Relaxed structures: AgHg2GaTe4

Biaxial strain was applied to AgHg2GaTe4 in the (001) plane. Positive strain is tensile. The atoms and the rest of the lattice relaxed, so that the only stress is the imposed one.

AgHg2GaTe4 (I-42m), relaxed in PBEsol+D3 (GPAW):
{"group": "I-42m", "cell": {"a": 6.31, "c": 12.464}, "sites": [["Ag", "2a", 0, 0, 0], ["Ga", "2b", 0, 0, 0.5], ["Hg", "4d", 0, 0.5, 0.25], ["Te", "8i", 0.2438, 0.2438, 0.6171]]}

AgHg2GaTe4 (I-42m), relaxed in BEEF-vdW (VASP):
{"group": "I-42m", "cell": {"a": 6.609, "c": 12.957}, "sites": [["Ag", "2a", 0, 0, 0], ["Ga", "2b", 0, 0, 0.5], ["Hg", "4d", 0, 0.5, 0.25], ["Te", "8i", 0.2397, 0.2397, 0.6162]]}

AgHg2GaTe4 (I-42m), relaxed in r2SCAN+D3(BJ)-ATM+SOC (our DFT code):
{"group": "I-42m", "cell": {"a": 6.423, "c": 12.575}, "sites": [["Ag", "2a", 0, 0, 0], ["Ga", "2b", 0, 0, 0.5], ["Hg", "4d", 0, 0.5, 0.25], ["Te", "8i", 0.2406, 0.2406, 0.6176]]}

AgHg2GaTe4 (I-42m), relaxed in HSEsol (our DFT code):
{"group": "I-42m", "cell": {"a": 6.377, "c": 12.498}, "sites": [["Ag", "2a", 0, 0, 0], ["Ga", "2b", 0, 0, 0.5], ["Hg", "4d", 0, 0.5, 0.25], ["Te", "8i", 0.2406, 0.2406, 0.6176]]}

AgHg2GaTe4 (I-42m), -2.4% biaxial strain in the (001) plane, relaxed in r2SCAN (our DFT code):
{"group": "I-42m", "cell": {"a": 6.308, "c": 13.065}, "sites": [["Ag", "2a", 0, 0, 0], ["Ga", "2b", 0, 0, 0.5], ["Hg", "4d", 0, 0.5, 0.25], ["Te", "8i", 0.241, 0.241, 0.617]]}

AgHg2GaTe4 (I-42m), -2.4% biaxial strain in the (001) plane, relaxed in PBEsol (our DFT code):
{"group": "I-42m", "cell": {"a": 6.229, "c": 13.024}, "sites": [["Ag", "2a", 0, 0, 0], ["Ga", "2b", 0, 0, 0.5], ["Hg", "4d", 0, 0.5, 0.25], ["Te", "8i", 0.2437, 0.2437, 0.6171]]}

AgHg2GaTe4 (I-42m), -2.4% biaxial strain in the (001) plane, relaxed in PBEsol+D3 (GPAW):
{"group": "I-42m", "cell": {"a": 6.159, "c": 12.896}, "sites": [["Ag", "2a", 0, 0, 0], ["Ga", "2b", 0, 0, 0.5], ["Hg", "4d", 0, 0.5, 0.25], ["Te", "8i", 0.2444, 0.2444, 0.6172]]}

AgHg2GaTe4 (I-42m), -2.4% biaxial strain in the (001) plane, relaxed in BEEF-vdW (VASP):
{"group": "I-42m", "cell": {"a": 6.45, "c": 13.37}, "sites": [["Ag", "2a", 0, 0, 0], ["Ga", "2b", 0, 0, 0.5], ["Hg", "4d", 0, 0.5, 0.25], ["Te", "8i", 0.2407, 0.2407, 0.6163]]}

AgHg2GaTe4 (I-42m), -2.4% biaxial strain in the (001) plane, relaxed in r2SCAN+D3(BJ)-ATM+SOC (our DFT code):
{"group": "I-42m", "cell": {"a": 6.269, "c": 12.994}, "sites": [["Ag", "2a", 0, 0, 0], ["Ga", "2b", 0, 0, 0.5], ["Hg", "4d", 0, 0.5, 0.25], ["Te", "8i", 0.2415, 0.2415, 0.6176]]}

AgHg2GaTe4 (I-42m), -2.4% biaxial strain in the (001) plane, relaxed in HSEsol (our DFT code):
{"group": "I-42m", "cell": {"a": 6.224, "c": 12.896}, "sites": [["Ag", "2a", 0, 0, 0], ["Ga", "2b", 0, 0, 0.5], ["Hg", "4d", 0, 0.5, 0.25], ["Te", "8i", 0.2415, 0.2415, 0.6177]]}

AgHg2GaTe4 (I-42m), -2.4% biaxial strain in the (001) plane, relaxed in HSE06 (VASP):
{"group": "I-42m", "cell": {"a": 6.313, "c": 13.038}, "sites": [["Ag", "2a", 0, 0, 0], ["Ga", "2b", 0, 0, 0.5], ["Hg", "4d", 0, 0.5, 0.25], ["Te", "8i", 0.2404, 0.2404, 0.6176]]}

AgHg2GaTe4 (I-42m), -2.4% biaxial strain in the (001) plane, relaxed in LDA (CP2K):
{"group": "I-42m", "cell": {"a": 6.194, "c": 12.966}, "sites": [["Ag", "2a", 0, 0, 0], ["Ga", "2b", 0, 0, 0.5], ["Hg", "4d", 0, 0.5, 0.25], ["Te", "8i", 0.2435, 0.2435, 0.6172]]}

AgHg2GaTe4 (I-42m), -1.2% biaxial strain in the (001) plane, relaxed in r2SCAN (our DFT code):
{"group": "I-42m", "cell": {"a": 6.386, "c": 12.862}, "sites": [["Ag", "2a", 0, 0, 0], ["Ga", "2b", 0, 0, 0.5], ["Hg", "4d", 0, 0.5, 0.25], ["Te", "8i", 0.2405, 0.2405, 0.617]]}

AgHg2GaTe4 (I-42m), -1.2% biaxial strain in the (001) plane, relaxed in PBEsol (our DFT code):
{"group": "I-42m", "cell": {"a": 6.305, "c": 12.821}, "sites": [["Ag", "2a", 0, 0, 0], ["Ga", "2b", 0, 0, 0.5], ["Hg", "4d", 0, 0.5, 0.25], ["Te", "8i", 0.2434, 0.2434, 0.6171]]}

AgHg2GaTe4 (I-42m), -1.2% biaxial strain in the (001) plane, relaxed in PBEsol+D3 (GPAW):
{"group": "I-42m", "cell": {"a": 6.234, "c": 12.683}, "sites": [["Ag", "2a", 0, 0, 0], ["Ga", "2b", 0, 0, 0.5], ["Hg", "4d", 0, 0.5, 0.25], ["Te", "8i", 0.2441, 0.2441, 0.6172]]}

AgHg2GaTe4 (I-42m), -1.2% biaxial strain in the (001) plane, relaxed in BEEF-vdW (VASP):
{"group": "I-42m", "cell": {"a": 6.529, "c": 13.168}, "sites": [["Ag", "2a", 0, 0, 0], ["Ga", "2b", 0, 0, 0.5], ["Hg", "4d", 0, 0.5, 0.25], ["Te", "8i", 0.2402, 0.2402, 0.6162]]}

AgHg2GaTe4 (I-42m), -1.2% biaxial strain in the (001) plane, relaxed in r2SCAN+D3(BJ)-ATM+SOC (our DFT code):
{"group": "I-42m", "cell": {"a": 6.346, "c": 12.787}, "sites": [["Ag", "2a", 0, 0, 0], ["Ga", "2b", 0, 0, 0.5], ["Hg", "4d", 0, 0.5, 0.25], ["Te", "8i", 0.2411, 0.2411, 0.6176]]}

AgHg2GaTe4 (I-42m), -1.2% biaxial strain in the (001) plane, relaxed in HSEsol (our DFT code):
{"group": "I-42m", "cell": {"a": 6.3, "c": 12.699}, "sites": [["Ag", "2a", 0, 0, 0], ["Ga", "2b", 0, 0, 0.5], ["Hg", "4d", 0, 0.5, 0.25], ["Te", "8i", 0.241, 0.241, 0.6177]]}

AgHg2GaTe4 (I-42m), -1.2% biaxial strain in the (001) plane, relaxed in HSE06 (VASP):
{"group": "I-42m", "cell": {"a": 6.391, "c": 12.845}, "sites": [["Ag", "2a", 0, 0, 0], ["Ga", "2b", 0, 0, 0.5], ["Hg", "4d", 0, 0.5, 0.25], ["Te", "8i", 0.2399, 0.2399, 0.6175]]}

AgHg2GaTe4 (I-42m), -1.2% biaxial strain in the (001) plane, relaxed in LDA (CP2K):
{"group": "I-42m", "cell": {"a": 6.271, "c": 12.762}, "sites": [["Ag", "2a", 0, 0, 0], ["Ga", "2b", 0, 0, 0.5], ["Hg", "4d", 0, 0.5, 0.25], ["Te", "8i", 0.2432, 0.2432, 0.6171]]}

AgHg2GaTe4 (I-42m), +1.2% biaxial strain in the (001) plane, relaxed in r2SCAN (our DFT code):
{"group": "I-42m", "cell": {"a": 6.541, "c": 12.448}, "sites": [["Ag", "2a", 0, 0, 0], ["Ga", "2b", 0, 0, 0.5], ["Hg", "4d", 0, 0.5, 0.25], ["Te", "8i", 0.2395, 0.2395, 0.6169]]}

AgHg2GaTe4 (I-42m), +1.2% biaxial strain in the (001) plane, relaxed in PBEsol (our DFT code):
{"group": "I-42m", "cell": {"a": 6.458, "c": 12.401}, "sites": [["Ag", "2a", 0, 0, 0], ["Ga", "2b", 0, 0, 0.5], ["Hg", "4d", 0, 0.5, 0.25], ["Te", "8i", 0.2426, 0.2426, 0.6169]]}

AgHg2GaTe4 (I-42m), +1.2% biaxial strain in the (001) plane, relaxed in PBEsol+D3 (GPAW):
{"group": "I-42m", "cell": {"a": 6.386, "c": 12.238}, "sites": [["Ag", "2a", 0, 0, 0], ["Ga", "2b", 0, 0, 0.5], ["Hg", "4d", 0, 0.5, 0.25], ["Te", "8i", 0.2435, 0.2435, 0.617]]}

AgHg2GaTe4 (I-42m), +1.2% biaxial strain in the (001) plane, relaxed in BEEF-vdW (VASP):
{"group": "I-42m", "cell": {"a": 6.688, "c": 12.748}, "sites": [["Ag", "2a", 0, 0, 0], ["Ga", "2b", 0, 0, 0.5], ["Hg", "4d", 0, 0.5, 0.25], ["Te", "8i", 0.2392, 0.2392, 0.6161]]}

AgHg2GaTe4 (I-42m), +1.2% biaxial strain in the (001) plane, relaxed in r2SCAN+D3(BJ)-ATM+SOC (our DFT code):
{"group": "I-42m", "cell": {"a": 6.5, "c": 12.362}, "sites": [["Ag", "2a", 0, 0, 0], ["Ga", "2b", 0, 0, 0.5], ["Hg", "4d", 0, 0.5, 0.25], ["Te", "8i", 0.2402, 0.2402, 0.6175]]}

AgHg2GaTe4 (I-42m), +1.2% biaxial strain in the (001) plane, relaxed in HSEsol (our DFT code):
{"group": "I-42m", "cell": {"a": 6.453, "c": 12.298}, "sites": [["Ag", "2a", 0, 0, 0], ["Ga", "2b", 0, 0, 0.5], ["Hg", "4d", 0, 0.5, 0.25], ["Te", "8i", 0.2401, 0.2401, 0.6176]]}

AgHg2GaTe4 (I-42m), +1.2% biaxial strain in the (001) plane, relaxed in HSE06 (VASP):
{"group": "I-42m", "cell": {"a": 6.546, "c": 12.453}, "sites": [["Ag", "2a", 0, 0, 0], ["Ga", "2b", 0, 0, 0.5], ["Hg", "4d", 0, 0.5, 0.25], ["Te", "8i", 0.2388, 0.2388, 0.6175]]}

AgHg2GaTe4 (I-42m), +1.2% biaxial strain in the (001) plane, relaxed in LDA (CP2K):
{"group": "I-42m", "cell": {"a": 6.423, "c": 12.339}, "sites": [["Ag", "2a", 0, 0, 0], ["Ga", "2b", 0, 0, 0.5], ["Hg", "4d", 0, 0.5, 0.25], ["Te", "8i", 0.2425, 0.2425, 0.617]]}

AgHg2GaTe4 (I-42m), +2.4% biaxial strain in the (001) plane, relaxed in r2SCAN (our DFT code):
{"group": "I-42m", "cell": {"a": 6.618, "c": 12.235}, "sites": [["Ag", "2a", 0, 0, 0], ["Ga", "2b", 0, 0, 0.5], ["Hg", "4d", 0, 0.5, 0.25], ["Te", "8i", 0.239, 0.239, 0.6168]]}

AgHg2GaTe4 (I-42m), +2.4% biaxial strain in the (001) plane, relaxed in PBEsol (our DFT code):
{"group": "I-42m", "cell": {"a": 6.535, "c": 12.189}, "sites": [["Ag", "2a", 0, 0, 0], ["Ga", "2b", 0, 0, 0.5], ["Hg", "4d", 0, 0.5, 0.25], ["Te", "8i", 0.2423, 0.2423, 0.6168]]}

AgHg2GaTe4 (I-42m), +2.4% biaxial strain in the (001) plane, relaxed in PBEsol+D3 (GPAW):
{"group": "I-42m", "cell": {"a": 6.462, "c": 12.005}, "sites": [["Ag", "2a", 0, 0, 0], ["Ga", "2b", 0, 0, 0.5], ["Hg", "4d", 0, 0.5, 0.25], ["Te", "8i", 0.2431, 0.2431, 0.6168]]}

AgHg2GaTe4 (I-42m), +2.4% biaxial strain in the (001) plane, relaxed in BEEF-vdW (VASP):
{"group": "I-42m", "cell": {"a": 6.767, "c": 12.536}, "sites": [["Ag", "2a", 0, 0, 0], ["Ga", "2b", 0, 0, 0.5], ["Hg", "4d", 0, 0.5, 0.25], ["Te", "8i", 0.2386, 0.2386, 0.616]]}

AgHg2GaTe4 (I-42m), +2.4% biaxial strain in the (001) plane, relaxed in r2SCAN+D3(BJ)-ATM+SOC (our DFT code):
{"group": "I-42m", "cell": {"a": 6.577, "c": 12.145}, "sites": [["Ag", "2a", 0, 0, 0], ["Ga", "2b", 0, 0, 0.5], ["Hg", "4d", 0, 0.5, 0.25], ["Te", "8i", 0.2397, 0.2397, 0.6174]]}

AgHg2GaTe4 (I-42m), +2.4% biaxial strain in the (001) plane, relaxed in HSEsol (our DFT code):
{"group": "I-42m", "cell": {"a": 6.53, "c": 12.092}, "sites": [["Ag", "2a", 0, 0, 0], ["Ga", "2b", 0, 0, 0.5], ["Hg", "4d", 0, 0.5, 0.25], ["Te", "8i", 0.2396, 0.2396, 0.6175]]}

AgHg2GaTe4 (I-42m), +2.4% biaxial strain in the (001) plane, relaxed in HSE06 (VASP):
{"group": "I-42m", "cell": {"a": 6.624, "c": 12.259}, "sites": [["Ag", "2a", 0, 0, 0], ["Ga", "2b", 0, 0, 0.5], ["Hg", "4d", 0, 0.5, 0.25], ["Te", "8i", 0.2381, 0.2381, 0.6175]]}

AgHg2GaTe4 (I-42m), +2.4% biaxial strain in the (001) plane, relaxed in LDA (CP2K):
{"group": "I-42m", "cell": {"a": 6.499, "c": 12.124}, "sites": [["Ag", "2a", 0, 0, 0], ["Ga", "2b", 0, 0, 0.5], ["Hg", "4d", 0, 0.5, 0.25], ["Te", "8i", 0.2422, 0.2422, 0.6169]]}

AgHg2GaTe4 (I-42m), +2.4% biaxial strain in the (001) plane, other dimensions held, relaxed in r2SCAN (our DFT code):
{"group": "I-42m", "cell": {"a": 6.618, "c": 12.659}, "sites": [["Ag", "2a", 0, 0, 0], ["Ga", "2b", 0, 0, 0.5], ["Hg", "4d", 0, 0.5, 0.25], ["Te", "8i", 0.2388, 0.2388, 0.6169]]}

AgHg2GaTe4 (I-42m), +2.4% biaxial strain in the (001) plane, other dimensions held, relaxed in PBEsol (our DFT code):
{"group": "I-42m", "cell": {"a": 6.535, "c": 12.613}, "sites": [["Ag", "2a", 0, 0, 0], ["Ga", "2b", 0, 0, 0.5], ["Hg", "4d", 0, 0.5, 0.25], ["Te", "8i", 0.2422, 0.2422, 0.617]]}

AgHg2GaTe4 (I-42m), +2.4% biaxial strain in the (001) plane, other dimensions held, relaxed in PBEsol+D3 (GPAW):
{"group": "I-42m", "cell": {"a": 6.462, "c": 12.464}, "sites": [["Ag", "2a", 0, 0, 0], ["Ga", "2b", 0, 0, 0.5], ["Hg", "4d", 0, 0.5, 0.25], ["Te", "8i", 0.2431, 0.2431, 0.617]]}

AgHg2GaTe4 (I-42m), +2.4% biaxial strain in the (001) plane, other dimensions held, relaxed in BEEF-vdW (VASP):
{"group": "I-42m", "cell": {"a": 6.767, "c": 12.958}, "sites": [["Ag", "2a", 0, 0, 0], ["Ga", "2b", 0, 0, 0.5], ["Hg", "4d", 0, 0.5, 0.25], ["Te", "8i", 0.2384, 0.2384, 0.6161]]}

AgHg2GaTe4 (I-42m), +2.4% biaxial strain in the (001) plane, other dimensions held, relaxed in r2SCAN+D3(BJ)-ATM+SOC (our DFT code):
{"group": "I-42m", "cell": {"a": 6.577, "c": 12.574}, "sites": [["Ag", "2a", 0, 0, 0], ["Ga", "2b", 0, 0, 0.5], ["Hg", "4d", 0, 0.5, 0.25], ["Te", "8i", 0.2395, 0.2395, 0.6176]]}

AgHg2GaTe4 (I-42m), +2.4% biaxial strain in the (001) plane, other dimensions held, relaxed in HSEsol (our DFT code):
{"group": "I-42m", "cell": {"a": 6.53, "c": 12.497}, "sites": [["Ag", "2a", 0, 0, 0], ["Ga", "2b", 0, 0, 0.5], ["Hg", "4d", 0, 0.5, 0.25], ["Te", "8i", 0.2393, 0.2393, 0.6178]]}

AgHg2GaTe4 (I-42m), +2.4% biaxial strain in the (001) plane, other dimensions held, relaxed in HSE06 (VASP):
{"group": "I-42m", "cell": {"a": 6.624, "c": 12.649}, "sites": [["Ag", "2a", 0, 0, 0], ["Ga", "2b", 0, 0, 0.5], ["Hg", "4d", 0, 0.5, 0.25], ["Te", "8i", 0.2376, 0.2376, 0.6176]]}

AgHg2GaTe4 (I-42m), +2.4% biaxial strain in the (001) plane, other dimensions held, relaxed in LDA (CP2K):
{"group": "I-42m", "cell": {"a": 6.499, "c": 12.549}, "sites": [["Ag", "2a", 0, 0, 0], ["Ga", "2b", 0, 0, 0.5], ["Hg", "4d", 0, 0.5, 0.25], ["Te", "8i", 0.2423, 0.2423, 0.6171]]}
